Crystal record: LaY2Ni2Au2 (P-1)

LaY2Ni2Au2 was built from La3Ni2Au2 (C2/m; itself a constructed crystal) by replacing 66.7% of the La by Y in an ordered pattern.

How was it computed?
r2SCAN: meta-GGA DFT (our DFT code), gave the structure
HSE06: hybrid DFT (our DFT code), relaxed for itself
PBEsol: plane-wave DFT (our DFT code), relaxed for itself

Computing times, on virtual CPUs of a shared AMD EPYC server
Method | k-points | One run
r2SCAN (our DFT code) | 7×5×5 | 2.9 min on 2 CPUs
r2SCAN (VASP) | 7×5×5 | not given
PBEsol (our DFT code) | 7×5×5 | 1.9 min on 2 CPUs
r2SCAN (our DFT code, second run) | 7×5×5 | 2.6 min on 2 CPUs
SCAN+rVV10 (VASP) | 7×5×5 | not given
HSE06 (our DFT code) | 7×5×5 | 96 s on 16 CPUs
One run is the wall time to compute the 14-atom cell from scratch, at fixed geometry with those k-points, plus any analysis of its bands, orbitals and charges, which differs between methods.

The properties listed below are for a state with no moment on Ni. HSE06 tends to make a metal's bands too wide and its moments too large, so a GGA is often nearer to measurement. The density of states is a broadened average over interpolated bands, and can be 20% or more from the value at the Fermi level itself.

Where are the atoms?
The crystal is triclinic (P-1). Its primitive cell in POSCAR format:
LaY2Ni2Au2
1.0
5.4245 1.9252 0.0078
-0.0133 7.7383 -0.0157
2.6317 -1.9542 7.3253
Ni Y La Au
4 4 2 4
Direct
0.5514 0.8761 0.0574
0.5476 0.3807 0.0665
0.4486 0.1239 0.9426
0.4524 0.6193 0.9335
0 0 0
0 0.5 0
0.6901 0.7403 0.6656
0.3099 0.2597 0.3344
0.7047 0.2462 0.6641
0.2953 0.7538 0.3359
0.2602 0.1057 0.6724
0.233 0.6063 0.6753
0.7398 0.8943 0.3276
0.767 0.3937 0.3247

What is known of its stability?
At 0 K, the machine-learned potential MACE-MPA-0 finds no imaginary vibration in a supercell of 28 atoms. Its r2SCAN energy of mixing from La3Ni2Au2 and Y3Ni2Au2 in the C2/m structure is +15 meV/atom.

What does the calculation predict?
Method | Formation energy (eV/atom) | Volume per atom (Å³) | Density of states within 0.4 eV of E_F (states/eV per atom)
r2SCAN | −0.673 | 21.95 | 0.67
HSE06 | −0.644 | 22.07 | 0.53
PBEsol | −0.633 | 21.23 | 0.70

It has no band gap in r2SCAN. It has none in HSE06 either.